Relaxed crystal structures

BaSrDySbO6 (F-43m), relaxed in r2SCAN:
{"group": "F-43m", "cell": {"a": 8.378}, "sites": [["Ba", "4a", 0, 0, 0], ["Sr", "4b", 0.5, 0.5, 0.5], ["Dy", "4c", 0.25, 0.25, 0.25], ["Sb", "4d", 0.75, 0.75, 0.75], ["O", "24g", 0.5134, 0.25, 0.25]]}

NaLaScSbO6 (Pc), relaxed in r2SCAN:
{"group": "Pc", "cell": {"a": 5.592, "b": 5.661, "c": 9.719, "beta": 125.08}, "sites": [["Na", "2a", 0, 0.2224, 0], ["La", "2a", 0.4854, 0.2881, 0.4996], ["Sc", "2a", 0.7422, 0.2445, 0.2481], ["Sb", "2a", 0.2443, 0.2464, 0.7497], ["O", "2a", 0.0061, 0.4592, 0.7887], ["O", "2a", 0.087, 0.0359, 0.2918], ["O", "2a", 0.4118, 0.5264, 0.7075], ["O", "2a", 0.4849, 0.0464, 0.7064], ["O", "2a", 0.5637, 0.27, 0.9925], ["O", "2a", 0.9186, 0.2308, 0.5063]]}

LiLaNdSbO6 (P-1), relaxed in r2SCAN:
{"group": "P-1", "cell": {"a": 5.573, "b": 5.76, "c": 7.929, "alpha": 89.96, "beta": 89.49, "gamma": 89.7}, "sites": [["Li", "1a", 0, 0, 0], ["Li", "1h", 0.5, 0.5, 0.5], ["La", "2i", 0.0131, 0.4483, 0.7511], ["Nd", "2i", 0.4852, 0.9437, 0.7487], ["Sb", "1b", 0, 0, 0.5], ["Sb", "1e", 0.5, 0.5, 0], ["O", "2i", 0.1003, 0.9716, 0.2598], ["O", "2i", 0.1932, 0.7176, 0.5537], ["O", "2i", 0.2133, 0.6944, 0.953], ["O", "2i", 0.2872, 0.1907, 0.5482], ["O", "2i", 0.3142, 0.2136, 0.9479], ["O", "2i", 0.4083, 0.4661, 0.2411]]}

BaSrBiSbO6 (R3), relaxed in r2SCAN:
{"group": "R3", "cell": {"a": 6.054, "c": 14.479}, "sites": [["Ba", "3a", 0, 0, 0], ["Sr", "3a", 0, 0, 0.488], ["Bi", "3a", 0, 0, 0.7485], ["Sb", "3a", 0, 0, 0.249], ["O", "9b", 0.0333, 0.5764, 0.9984], ["O", "9b", 0.1029, 0.3654, 0.838]]}

SrCaPrSbO6 (P-1), relaxed in r2SCAN:
{"group": "P-1", "cell": {"a": 5.783, "b": 5.99, "c": 8.332, "alpha": 89.96, "beta": 90.39, "gamma": 89.9}, "sites": [["Sr", "2i", 0.011, 0.5501, 0.7526], ["Ca", "2i", 0.4847, 0.0471, 0.748], ["Pr", "1a", 0, 0, 0], ["Pr", "1h", 0.5, 0.5, 0.5], ["Sb", "1b", 0, 0, 0.5], ["Sb", "1e", 0.5, 0.5, 0], ["O", "2i", 0.1201, 0.0347, 0.2746], ["O", "2i", 0.1765, 0.274, 0.5603], ["O", "2i", 0.2161, 0.3226, 0.9596], ["O", "2i", 0.2779, 0.8196, 0.5609], ["O", "2i", 0.3315, 0.7814, 0.9323], ["O", "2i", 0.4056, 0.5631, 0.2264]]}

Sr2PrSbO6 (P21/c), relaxed in r2SCAN:
{"group": "P2_1/n", "cell": {"a": 5.897, "b": 6.027, "c": 8.414, "beta": 90.41}, "sites": [["Sr", "4e", 0.0118, 0.5432, 0.7502], ["Pr", "2a", 0, 0, 0], ["Sb", "2d", 0, 0, 0.5], ["O", "4e", 0.0928, 0.0338, 0.2727], ["O", "4e", 0.1819, 0.2721, 0.5533], ["O", "4e", 0.2281, 0.3127, 0.9539]]}

BaSrSmSbO6 (F-43m), relaxed in r2SCAN:
{"group": "F-43m", "cell": {"a": 8.49}, "sites": [["Ba", "4a", 0, 0, 0], ["Sr", "4b", 0.5, 0.5, 0.5], ["Sm", "4c", 0.25, 0.25, 0.25], ["Sb", "4d", 0.75, 0.75, 0.75], ["O", "24g", 0.5166, 0.25, 0.25]]}

Sr2PrSbO6 (Fm-3m), relaxed in r2SCAN:
{"group": "Fm-3m", "cell": {"a": 8.534}, "sites": [["Sr", "8c", 0.25, 0.25, 0.25], ["Pr", "4a", 0, 0, 0], ["Sb", "4b", 0.5, 0.5, 0.5], ["O", "24e", 0.269, 0, 0]]}
